Relaxed structures from a DFT study of interstitial H in amorphous In-Ga-Zn oxide (In:Ga:Zn = 2:2:1)

They can include metastable forms and reference structures, such as a clean host or a free molecule. Learned potentials proposed many of the starting structures, and made any amorphous part.

A periodic cell (Ga28HIn28O98Zn14, charge +1), relaxed in HSE06:
169
Lattice="12.855 0 0 0 12.855 0 0 0 12.855" pbc="T T T"
Ga 10.02 2.872 0.002
O 5.34 3.685 0.12
O 10.796 7.626 0.307
O 1.202 7.399 0.395
Zn 7.825 9.707 0.358
O 9.672 4.672 0.484
O 8.408 2.241 0.625
In 7.494 4.551 0.826
O 8.114 11.65 0.801
O 11.643 2.65 0.941
Ga 0.487 3.619 0.898
O 5.746 9.975 1.03
O 3.716 0.869 1.179
H 2.625 6.345 1.224
O 3.193 9.111 1.19
O 0.844 10.241 1.2
O 10.921 10.741 1.41
In 6.05 11.953 1.393
O 12.726 0.189 1.47
O 3.303 5.688 1.461
Ga 1.861 0.626 1.553
In 5.252 2.191 1.556
O 12.774 5.129 1.745
Ga 1.367 8.596 1.882
O 1.546 2.516 1.966
Zn 10.856 4.982 1.997
O 8.453 8.91 2.002
Ga 12.615 11.3 2.149
O 7.535 6.121 2.176
In 10.588 8.482 2.22
Ga 11.538 1.312 2.322
O 6.533 0.786 2.503
Ga 4.404 9.661 2.5
O 9.857 0.588 2.565
O 6.863 3.5 2.568
In 9.267 11.387 2.652
In 8.334 1.98 2.838
Ga 7.151 7.842 2.758
O 5.348 8.12 2.97
O 12.575 8.652 2.997
Zn 4.126 6.59 3.07
O 4.767 11.473 3.091
Zn 1.015 5.783 3.197
O 10.437 6.547 3.218
O 1.973 0.013 3.275
O 9.726 3.66 3.283
O 2.108 7.416 3.271
O 4.311 2.701 3.373
Ga 2.525 2.971 3.483
In 8.613 5.449 3.87
O 10.083 9.797 3.867
O 3.015 9.896 3.937
O 12.286 11.682 3.898
O 12.013 1.845 4.018
O 7.691 11.505 3.969
O 2.313 4.666 4.235
Ga 3.076 11.753 4.25
In 6.03 12.837 4.405
In 5.887 3.629 4.473
O 5.089 5.678 4.539
O 7.766 7.439 4.528
O 12.649 5.178 4.661
O 7.272 1.771 4.834
Ga 2.136 8.533 4.805
In 11.968 9.873 4.837
In 0.492 0.436 4.911
Ga 11.339 6.415 4.898
O 1.738 2.308 5.059
In 10.954 3.311 5.067
Zn 9.207 8.553 5.14
O 4.168 0.038 5.402
O 7.408 4.77 5.485
O 10.073 5.246 5.565
Ga 1.032 4.079 5.709
O 11.124 8.002 5.724
O 1.778 11.814 5.652
O 3.352 7.597 5.809
Ga 8.138 11.364 5.753
O 0.764 9.05 5.92
In 3.641 5.452 5.983
O 9.383 12.754 5.989
Zn 3.352 1.737 6.098
O 4.844 3.07 6.235
In 6.542 6.692 6.177
Ga 8.357 1.439 6.286
O 6.549 12.053 6.36
O 9.449 2.901 6.464
O 8.593 9.783 6.469
O 12.408 3.391 6.65
O 11.35 10.523 6.818
Ga 8.762 4.721 6.926
O 2.058 4.842 7.027
Zn 4.759 11.695 6.961
O 12.736 0.243 7.064
O 5.772 8.387 7.208
O 8.341 6.608 7.301
Ga 3.914 8.514 7.301
Ga 12.317 8.329 7.373
In 1.204 11.122 7.444
O 5.155 5.461 7.525
O 3.494 10.289 7.54
In 10.781 12.591 7.546
O 12.784 6.595 7.644
O 2.271 1.817 7.728
Ga 5.756 3.686 7.739
Ga 9.843 9.791 7.812
O 8.049 1.147 8.047
Zn 11.909 4.907 7.997
O 7.536 3.916 8.199
In 0.204 2.059 8.27
Zn 1.633 6.224 8.437
O 10.642 8.245 8.417
O 10.027 4.967 8.505
O 0.397 9.529 8.546
O 3.189 7.445 8.585
O 10.784 1.535 8.708
Ga 9.511 6.798 8.692
O 4.817 12.464 8.83
Ga 6.508 8.606 8.926
O 9.9 11.285 8.939
In 3.546 1.304 9.134
O 5.349 2.411 9.067
In 9.054 2.727 9.124
O 8.171 9.296 9.11
O 2.02 11.943 9.247
In 6.622 0.505 9.285
O 0.191 3.966 9.251
In 4.545 6.363 9.647
O 6.515 6.895 9.57
In 3.658 10.734 9.745
O 5.156 9.346 9.96
Ga 8.619 10.72 10.145
O 0.176 1.48 10.321
O 1.81 6.051 10.427
Ga 0.321 9.66 10.369
O 4.395 4.513 10.525
Zn 11.178 1.412 10.629
O 7.536 1.944 10.643
O 9.466 6.876 10.611
O 7.486 12.003 10.646
Ga 0.683 4.658 10.83
O 10.151 3.164 11.018
In 6.123 3.443 10.951
O 2.058 9.502 11.01
In 1.224 12.797 10.985
O 3.167 1.112 11.068
O 12.168 8.287 11.091
O 12.554 11.262 11.083
Zn 7.444 6.781 11.241
Zn 10.142 5.143 11.383
Ga 10.345 8.293 11.442
Zn 2.269 7.621 11.494
O 9.621 9.984 11.581
O 7.461 4.911 11.654
O 12.074 5.41 11.722
O 4.151 7.094 11.73
O 4.111 11.131 11.819
O 10.146 0.438 11.95
O 7.075 8.434 12.051
In 5.073 9.009 12.116
In 7.997 0.513 12.235
Ga 3.979 0.102 12.348
O 1.603 3.959 12.314
In 10.967 11.47 12.349
In 3.611 4.915 12.393
Ga 12.45 6.989 12.556
O 5.856 0.525 12.672
Zn 2.367 10.465 12.821
O 1.994 12.428 12.84

A periodic cell (Ga28HIn28O98Zn14, charge +1), relaxed in r2SCAN:
169
Lattice="12.855 0 0 0 12.855 0 0 0 12.855" pbc="T T T"
O 2.001 12.5 0.019
O 5.48 3.734 0.143
Ga 12.428 6.63 0.082
O 10.821 7.544 0.338
Zn 7.871 9.676 0.293
O 1.162 7.412 0.403
O 9.659 4.677 0.467
O 8.401 2.24 0.625
Ga 0.427 3.666 0.838
In 7.485 4.57 0.782
O 8.149 11.628 0.763
O 11.607 2.724 0.974
O 3.661 1.111 1.123
O 3.249 9.123 1.121
O 5.804 9.94 1.092
O 0.912 10.273 1.278
O 12.727 0.282 1.442
O 10.998 10.743 1.43
In 6.083 11.93 1.367
Ga 1.865 0.77 1.577
In 5.341 2.218 1.562
O 12.687 5.294 1.601
O 3.354 5.052 1.832
Ga 1.398 8.58 1.853
O 1.496 2.672 1.989
Zn 10.77 4.927 2.038
O 8.465 8.936 1.984
O 7.529 6.149 2.133
In 10.6 8.477 2.209
Ga 12.703 11.41 2.162
Ga 11.515 1.345 2.328
O 9.854 0.576 2.542
O 6.569 0.771 2.496
Ga 4.416 9.647 2.502
O 6.927 3.537 2.611
In 9.284 11.363 2.63
Ga 7.136 7.866 2.715
In 8.35 1.975 2.845
O 5.312 8.053 2.926
Ga 2.822 3.581 2.978
Zn 4.118 6.493 2.995
O 12.605 8.514 2.999
O 4.744 11.505 3.047
Zn 0.967 5.914 3.147
O 10.395 6.531 3.21
O 2.182 7.428 3.23
O 1.901 12.737 3.174
O 9.719 3.663 3.291
O 4.348 2.693 3.406
In 8.56 5.461 3.861
O 10.092 9.787 3.865
O 7.686 11.482 3.948
O 12.252 11.722 3.904
O 11.96 1.854 4.03
O 3.081 9.877 3.958
Ga 3.081 11.759 4.208
O 2.297 4.779 4.318
In 6.029 12.834 4.391
In 5.916 3.63 4.5
O 12.614 5.13 4.52
O 7.741 7.459 4.508
O 5.11 5.698 4.566
Ga 2.159 8.518 4.788
In 11.992 9.869 4.787
In 0.522 0.485 4.883
O 7.274 1.765 4.857
Ga 11.331 6.394 4.871
O 1.707 2.291 4.982
In 10.888 3.293 5.091
Zn 9.216 8.531 5.121
O 4.164 0.061 5.382
Ga 0.984 3.935 5.509
O 7.409 4.782 5.521
O 10.062 5.249 5.583
O 1.803 11.841 5.62
O 11.121 7.992 5.681
Ga 8.131 11.338 5.735
Zn 3.324 1.801 5.913
O 3.279 7.545 5.875
O 0.79 9.094 5.885
In 3.637 5.421 5.996
O 9.392 12.72 5.994
O 4.797 3.124 6.239
In 6.512 6.716 6.176
Ga 8.349 1.4 6.312
O 6.546 12.043 6.35
O 9.415 2.888 6.522
O 8.56 9.746 6.454
O 12.383 3.422 6.616
O 11.349 10.419 6.835
Zn 4.751 11.695 6.939
O 2.006 4.664 7.042
Ga 8.748 4.736 6.953
O 12.76 0.216 7.081
O 5.748 8.403 7.233
O 8.305 6.62 7.334
Ga 12.266 8.422 7.33
Ga 3.896 8.525 7.315
In 1.255 11.118 7.418
H 2.226 3.823 7.535
O 12.81 6.652 7.506
O 3.479 10.305 7.539
O 5.077 5.461 7.587
In 10.8 12.528 7.56
O 2.281 2.1 7.709
Ga 5.729 3.696 7.763
Ga 9.769 9.748 7.828
Zn 11.928 4.962 7.933
O 8.053 1.101 8.072
O 7.513 3.924 8.226
In 0.146 2.067 8.259
O 10.635 8.227 8.407
O 10.046 4.978 8.499
Zn 1.504 6.559 8.533
O 0.465 9.519 8.536
O 3.17 7.505 8.635
O 10.799 1.499 8.704
Ga 9.497 6.798 8.715
O 4.814 12.44 8.811
Ga 6.448 8.571 8.986
O 9.881 11.238 8.957
In 3.492 1.258 9.058
O 5.314 2.41 9.068
In 9.048 2.707 9.119
O 8.132 9.255 9.127
O 0.191 4.01 9.192
O 2.065 12.059 9.206
In 6.601 0.489 9.313
O 6.417 6.856 9.619
In 4.425 6.335 9.76
In 3.651 10.752 9.791
O 5.107 9.316 10.04
Ga 8.611 10.664 10.189
O 0.182 1.555 10.342
O 1.77 6.12 10.396
Ga 0.319 9.677 10.368
Zn 11.187 1.386 10.634
O 7.521 1.93 10.646
O 9.466 6.888 10.623
O 4.301 4.489 10.658
O 7.476 11.962 10.674
Ga 0.679 4.686 10.783
In 6.101 3.465 10.926
O 3.175 1.143 11.03
O 10.151 3.142 10.993
O 12.233 8.289 11.047
O 2.075 9.556 11.027
In 1.234 12.851 10.998
O 12.566 11.312 11.055
Zn 7.446 6.774 11.241
Zn 10.08 5.126 11.334
Ga 10.481 8.235 11.456
O 7.55 4.888 11.563
Zn 2.149 7.646 11.568
O 9.628 9.913 11.62
O 12.035 5.334 11.706
O 4.043 7.035 11.873
O 4.123 11.192 11.875
O 10.162 0.437 11.957
O 7.007 8.382 12.089
In 8.007 0.511 12.232
In 4.991 8.971 12.223
O 1.577 4.027 12.301
Ga 3.96 0.182 12.369
In 10.975 11.446 12.351
In 3.602 4.944 12.603
O 5.848 0.558 12.704
Ga 10.001 2.876 12.831
Zn 2.373 10.541 12.841

A periodic cell (Ga28HIn28O98Zn14, charge +1), relaxed in HSE06:
169
Lattice="12.855 0 0 0 12.855 0 0 0 12.855" pbc="T T T"
O 1.99 12.514 0.015
Ga 12.419 6.614 0.107
O 5.475 3.712 0.154
O 10.83 7.556 0.327
Zn 7.843 9.663 0.321
O 1.136 7.426 0.412
O 9.651 4.662 0.47
O 8.411 2.217 0.63
Ga 0.433 3.663 0.837
In 7.481 4.554 0.799
O 8.144 11.623 0.775
O 11.608 2.724 0.974
O 3.673 1.087 1.129
O 3.243 9.127 1.122
O 5.787 9.953 1.068
O 0.928 10.292 1.311
O 10.995 10.773 1.409
In 6.088 11.929 1.376
O 12.745 0.301 1.479
Ga 1.875 0.766 1.589
In 5.341 2.202 1.565
O 12.683 5.283 1.605
O 3.363 5.074 1.814
Ga 1.385 8.59 1.856
O 1.52 2.681 1.974
Zn 10.764 4.901 2.046
O 8.458 8.885 1.983
O 7.522 6.111 2.16
In 10.584 8.459 2.204
Ga 12.685 11.418 2.155
Ga 11.52 1.358 2.342
O 6.564 0.766 2.5
Ga 4.417 9.647 2.493
O 9.862 0.588 2.555
O 6.929 3.514 2.612
In 9.3 11.384 2.62
Ga 7.136 7.829 2.731
In 8.345 1.965 2.85
Ga 2.84 3.607 2.949
O 5.318 8.054 2.908
Zn 4.118 6.503 3
O 12.578 8.515 2.975
O 4.764 11.493 3.049
Zn 0.961 5.919 3.161
O 10.386 6.515 3.206
O 2.164 7.443 3.235
O 1.925 12.755 3.195
O 9.718 3.648 3.306
O 4.355 2.719 3.387
O 10.092 9.79 3.832
In 8.565 5.443 3.876
O 7.717 11.501 3.941
O 12.269 11.708 3.907
O 11.96 1.85 4.048
O 3.098 9.882 3.966
Ga 3.089 11.758 4.216
O 2.294 4.766 4.302
In 6.038 12.823 4.388
In 5.914 3.627 4.499
O 12.619 5.14 4.536
O 7.739 7.437 4.519
O 5.098 5.687 4.574
O 7.284 1.748 4.848
Ga 2.162 8.532 4.789
In 11.983 9.856 4.766
In 0.531 0.474 4.88
Ga 11.319 6.384 4.865
O 1.697 2.27 5.01
In 10.886 3.278 5.108
Zn 9.21 8.539 5.099
O 4.175 0.054 5.374
Ga 0.987 3.92 5.499
O 7.408 4.771 5.52
O 10.061 5.232 5.577
O 1.808 11.842 5.632
O 11.111 7.984 5.658
Ga 8.139 11.343 5.727
Zn 3.33 1.8 5.917
O 3.275 7.556 5.878
O 0.774 9.089 5.856
In 3.63 5.443 5.995
O 9.391 12.718 6.025
O 4.836 3.087 6.24
In 6.521 6.693 6.194
Ga 8.342 1.394 6.314
O 6.548 12.03 6.325
O 8.559 9.749 6.434
O 9.41 2.879 6.516
O 12.387 3.418 6.616
O 11.339 10.394 6.817
Zn 4.76 11.713 6.946
O 2.019 4.641 7.01
Ga 8.755 4.724 6.959
O 12.758 0.21 7.093
O 5.755 8.386 7.233
O 8.302 6.595 7.346
Ga 3.911 8.529 7.312
Ga 12.253 8.452 7.311
In 1.274 11.141 7.43
H 2.237 3.811 7.509
O 12.807 6.686 7.527
O 5.087 5.45 7.559
O 3.498 10.306 7.55
In 10.811 12.518 7.56
O 2.289 2.093 7.729
Ga 5.743 3.695 7.758
Ga 9.754 9.744 7.813
Zn 11.958 4.967 7.932
O 8.005 1.12 8.067
O 7.526 3.918 8.231
In 0.152 2.068 8.256
O 10.619 8.229 8.386
O 10.068 4.982 8.485
O 0.464 9.549 8.517
Zn 1.487 6.636 8.564
O 3.194 7.496 8.624
O 10.775 1.49 8.697
Ga 9.517 6.785 8.703
O 4.814 12.475 8.815
O 9.88 11.233 8.936
Ga 6.438 8.575 8.987
In 3.511 1.296 9.079
O 5.315 2.444 9.092
In 9.032 2.685 9.121
O 8.111 9.278 9.112
O 0.201 4.003 9.202
O 2.069 12.046 9.22
In 6.596 0.501 9.337
O 6.393 6.868 9.624
In 4.415 6.349 9.784
In 3.654 10.765 9.794
O 5.102 9.332 10.037
Ga 8.615 10.668 10.175
O 0.172 1.522 10.315
O 1.764 6.141 10.403
Ga 0.32 9.699 10.352
Zn 11.177 1.382 10.622
O 9.471 6.883 10.613
O 7.508 1.933 10.66
O 4.315 4.515 10.681
O 7.498 11.979 10.664
Ga 0.683 4.702 10.781
In 6.102 3.474 10.946
O 3.176 1.137 11.032
O 10.133 3.134 10.995
O 12.223 8.316 11.01
O 2.065 9.563 11.022
In 1.24 12.853 10.994
O 12.57 11.321 11.062
Zn 7.449 6.78 11.229
Zn 10.089 5.122 11.34
Ga 10.488 8.235 11.442
O 7.521 4.898 11.598
Zn 2.136 7.662 11.592
O 9.631 9.911 11.598
O 12.04 5.344 11.707
O 10.154 0.419 11.947
O 4.033 7.048 11.879
O 4.108 11.197 11.865
O 6.994 8.389 12.08
In 8.006 0.503 12.237
In 4.991 8.976 12.211
O 1.576 4.047 12.303
In 10.963 11.434 12.325
Ga 3.958 0.177 12.37
In 3.609 4.951 12.605
O 5.851 0.531 12.709
Ga 9.996 2.87 12.833
Zn 2.364 10.547 12.842

A periodic cell (Ga28HIn28O98Zn14, charge +1), relaxed in r2SCAN:
169
Lattice="12.855 0 0 0 12.855 0 0 0 12.855" pbc="T T T"
Ga 10.048 2.814 0.008
O 5.648 3.667 0.311
O 10.855 7.618 0.296
Zn 7.862 9.728 0.314
O 1.287 7.174 0.388
O 9.712 4.624 0.517
O 8.43 2.229 0.68
In 7.555 4.522 0.839
O 8.139 11.659 0.793
O 11.658 2.545 0.939
Ga 0.454 3.536 0.93
O 5.753 9.973 1.045
O 0.762 10.073 1.048
O 3.719 0.789 1.22
H 4.561 4.854 1.171
O 3.2 9.114 1.195
O 12.717 0.078 1.435
O 3.816 5.455 1.396
O 10.922 10.668 1.427
In 6.084 11.939 1.438
In 5.259 2.12 1.548
Ga 1.853 0.561 1.551
O 12.781 5.034 1.808
Ga 1.431 8.46 1.798
O 1.567 2.444 1.953
Zn 10.881 4.962 2.022
O 8.483 8.985 1.991
O 7.608 6.195 2.086
Ga 12.657 11.166 2.119
In 10.636 8.439 2.215
Ga 11.541 1.208 2.322
O 6.569 0.799 2.534
Ga 4.418 9.644 2.513
O 9.86 0.503 2.588
Ga 7.191 7.875 2.735
In 9.258 11.287 2.673
O 7.097 3.632 2.78
In 8.389 1.957 2.886
Zn 4.183 6.564 3.001
O 5.382 8.122 2.993
O 12.662 8.581 3
O 4.781 11.462 3.13
Zn 1.044 5.773 3.17
O 10.434 6.521 3.219
O 2.217 7.338 3.238
O 9.825 3.62 3.282
O 1.975 12.795 3.264
O 4.363 2.658 3.379
Ga 2.567 2.931 3.452
In 8.564 5.368 3.816
O 10.117 9.72 3.895
O 12.32 11.612 3.858
O 12.029 1.786 4.004
O 3.039 9.854 3.954
O 7.676 11.462 3.989
O 2.352 4.63 4.192
Ga 3.093 11.714 4.264
In 6.036 12.828 4.441
In 5.919 3.594 4.52
O 5.133 5.688 4.538
O 7.79 7.423 4.501
O 12.701 5.193 4.664
Ga 2.148 8.471 4.78
In 12.005 9.827 4.849
In 0.502 0.393 4.886
O 7.261 1.741 4.897
Ga 11.343 6.383 4.887
O 1.756 2.273 5.026
In 10.952 3.264 5.066
Zn 9.239 8.48 5.177
O 4.159 0.033 5.425
O 7.411 4.782 5.533
O 10.084 5.217 5.569
O 1.781 11.777 5.648
Ga 1.042 4.037 5.661
O 11.154 7.963 5.752
Ga 8.133 11.33 5.776
In 3.652 5.427 5.933
O 3.32 7.56 5.871
O 0.795 8.994 5.93
O 9.361 12.743 6.01
Zn 3.347 1.721 6.107
In 6.544 6.721 6.139
Ga 8.348 1.43 6.348
O 4.839 3.056 6.267
O 6.543 12.011 6.401
O 9.45 2.887 6.492
O 8.634 9.754 6.477
O 12.407 3.38 6.625
O 11.393 10.557 6.821
Ga 8.765 4.737 6.928
O 2.104 4.739 6.99
Zn 4.743 11.683 6.97
O 12.742 0.249 7.055
O 5.725 8.372 7.216
O 8.359 6.654 7.279
Ga 12.364 8.262 7.38
Ga 3.863 8.504 7.351
In 1.148 11.14 7.445
O 5.123 5.456 7.565
O 3.454 10.291 7.559
In 10.777 12.608 7.555
O 2.249 1.871 7.709
O 12.819 6.533 7.653
Ga 5.758 3.686 7.762
Ga 9.894 9.794 7.818
Zn 11.829 4.9 7.926
O 8.049 1.151 8.117
O 7.528 3.937 8.202
In 0.186 2.068 8.256
O 10.682 8.24 8.425
O 9.996 4.978 8.525
Zn 1.598 5.915 8.452
O 0.413 9.504 8.549
O 10.803 1.56 8.718
Ga 9.482 6.835 8.712
O 3.131 7.396 8.668
O 4.788 12.552 8.808
Ga 6.516 8.656 8.909
O 9.943 11.284 8.964
O 0.26 4.051 9.145
O 8.196 9.314 9.101
In 3.49 1.381 9.159
O 5.279 2.534 9.168
In 9.028 2.769 9.185
O 1.985 12.069 9.211
In 6.582 0.573 9.359
In 4.667 6.265 9.597
O 6.582 6.942 9.563
In 3.655 10.864 9.714
O 5.16 9.448 9.882
Ga 8.623 10.741 10.147
Ga 0.213 9.795 10.348
O 0.194 1.614 10.365
O 1.685 6.056 10.499
Zn 2.378 7.89 10.483
Zn 11.187 1.409 10.63
O 9.442 6.936 10.619
O 7.477 2.009 10.705
O 7.487 12.024 10.663
Ga 0.487 4.608 10.831
O 4.287 4.68 10.839
O 1.998 9.691 10.895
In 1.204 0.01 11.004
O 10.168 3.174 11.027
O 12.461 11.397 11.033
O 3.171 1.113 11.109
In 6.016 3.533 11.083
O 12.175 8.367 11.083
Zn 7.444 6.814 11.283
Zn 9.989 5.165 11.43
O 4 7.369 11.517
Ga 10.35 8.318 11.468
O 7.567 4.94 11.606
O 11.942 5.488 11.637
O 9.611 10.013 11.608
O 4.121 11.127 11.807
O 10.148 0.512 11.989
O 7.062 8.498 11.999
In 5.063 9.107 12.073
In 7.981 0.545 12.259
O 1.442 4 12.308
In 2.951 5.655 12.327
Ga 3.98 0.072 12.373
In 10.939 11.524 12.417
Ga 12.526 7.024 12.461
O 5.847 0.509 12.696
Zn 2.35 10.405 12.791
O 1.992 12.369 12.835

A periodic cell (Ga28HIn28O98Zn14, charge +1), relaxed in HSE06:
169
Lattice="12.855 0 0 0 12.855 0 0 0 12.855" pbc="T T T"
Ga 10.044 2.81 0.012
O 5.662 3.641 0.334
O 10.859 7.644 0.282
Zn 7.834 9.716 0.343
O 1.273 7.182 0.391
O 9.709 4.612 0.521
O 8.439 2.21 0.687
O 8.126 11.653 0.807
O 11.658 2.546 0.942
Ga 0.461 3.537 0.936
In 7.556 4.511 0.858
O 5.729 9.982 1.021
O 0.744 10.08 1.048
O 3.711 0.792 1.208
H 4.562 4.851 1.163
O 3.169 9.139 1.225
O 3.83 5.462 1.377
O 10.912 10.698 1.408
In 6.084 11.935 1.443
O 12.733 0.099 1.469
Ga 1.851 0.561 1.559
In 5.244 2.103 1.557
O 12.782 5.017 1.827
Ga 1.413 8.469 1.798
O 1.578 2.449 1.955
Zn 10.881 4.942 2.034
O 8.477 8.949 1.993
O 7.606 6.166 2.111
Ga 12.641 11.178 2.106
In 10.629 8.43 2.208
Ga 11.543 1.222 2.335
O 6.559 0.799 2.535
Ga 4.417 9.644 2.511
O 9.865 0.515 2.606
Ga 7.191 7.846 2.747
In 9.269 11.306 2.664
O 7.116 3.627 2.801
In 8.384 1.95 2.891
Zn 4.181 6.564 3
O 5.385 8.118 2.969
O 12.642 8.575 2.981
O 4.797 11.457 3.125
Zn 1.038 5.778 3.185
O 10.426 6.516 3.218
O 2.207 7.351 3.246
O 9.831 3.608 3.3
O 1.994 12.805 3.275
O 4.365 2.684 3.371
Ga 2.567 2.936 3.458
In 8.568 5.347 3.828
O 10.124 9.726 3.865
O 12.347 11.596 3.856
O 12.028 1.777 4.024
O 3.069 9.859 3.984
O 7.701 11.479 3.982
O 2.347 4.629 4.199
Ga 3.099 11.716 4.273
In 6.043 12.817 4.437
In 5.92 3.593 4.524
O 7.787 7.41 4.51
O 5.125 5.681 4.553
O 12.705 5.206 4.685
Ga 2.156 8.479 4.783
In 12 9.82 4.833
In 0.51 0.387 4.878
O 7.266 1.725 4.89
Ga 11.331 6.377 4.882
O 1.763 2.275 5.029
In 10.952 3.252 5.082
Zn 9.236 8.494 5.149
O 4.169 0.029 5.418
O 7.409 4.777 5.537
O 10.082 5.206 5.563
Ga 1.046 4.039 5.661
O 11.15 7.96 5.736
O 1.785 11.791 5.66
Ga 8.139 11.335 5.769
In 3.654 5.441 5.943
O 3.308 7.562 5.887
O 0.78 8.986 5.906
O 9.353 12.745 6.039
Zn 3.353 1.723 6.111
In 6.558 6.708 6.149
Ga 8.339 1.43 6.35
O 4.87 3.038 6.274
O 6.542 11.995 6.375
O 9.444 2.882 6.483
O 8.638 9.757 6.458
O 12.417 3.375 6.627
O 11.382 10.555 6.795
Ga 8.771 4.729 6.933
O 2.111 4.745 6.986
Zn 4.751 11.697 6.975
O 12.739 0.251 7.058
O 5.729 8.35 7.214
O 8.35 6.633 7.295
Ga 12.361 8.271 7.361
Ga 3.875 8.506 7.353
In 1.149 11.161 7.447
In 10.786 12.602 7.549
O 5.121 5.443 7.571
O 3.473 10.29 7.564
O 2.26 1.856 7.726
O 12.818 6.55 7.673
Ga 5.773 3.684 7.766
Ga 9.894 9.795 7.796
Zn 11.85 4.897 7.934
O 7.993 1.179 8.11
O 7.542 3.936 8.211
In 0.196 2.064 8.255
Zn 1.606 5.934 8.443
O 10.674 8.242 8.402
O 10.012 4.984 8.513
O 0.395 9.53 8.525
O 10.771 1.549 8.712
Ga 9.501 6.825 8.701
O 3.152 7.393 8.671
O 4.787 12.578 8.814
Ga 6.511 8.658 8.904
O 9.942 11.28 8.941
O 8.18 9.333 9.08
In 3.509 1.417 9.172
O 5.279 2.563 9.191
In 9.013 2.75 9.188
O 0.264 4.035 9.161
O 1.977 12.043 9.215
In 6.576 0.578 9.382
In 4.667 6.256 9.598
O 6.558 6.954 9.572
In 3.655 10.876 9.706
O 5.161 9.47 9.869
Ga 8.626 10.746 10.127
O 0.181 1.57 10.335
Ga 0.215 9.799 10.329
O 1.705 6.055 10.499
Zn 2.401 7.895 10.485
Zn 11.175 1.404 10.619
O 9.446 6.933 10.609
O 7.459 2.006 10.719
O 7.508 12.039 10.653
Ga 0.499 4.626 10.832
O 4.308 4.7 10.865
O 1.988 9.687 10.884
O 10.149 3.164 11.03
O 12.464 11.39 11.036
In 1.208 12.852 10.994
O 3.167 1.093 11.097
In 6.021 3.542 11.11
O 12.168 8.377 11.065
Zn 7.446 6.82 11.273
Zn 10.005 5.163 11.439
O 4.007 7.382 11.527
Ga 10.347 8.32 11.451
O 7.542 4.95 11.643
O 11.952 5.508 11.627
O 9.615 10.012 11.577
O 4.103 11.124 11.792
O 10.139 0.49 11.979
O 7.061 8.508 11.991
In 5.076 9.121 12.042
In 7.978 0.538 12.267
O 1.439 4.018 12.315
In 2.957 5.667 12.326
Ga 3.971 0.063 12.371
Ga 12.524 7.048 12.446
In 10.926 11.506 12.386
O 5.843 0.479 12.701
Zn 2.333 10.404 12.789
O 1.981 12.378 12.831
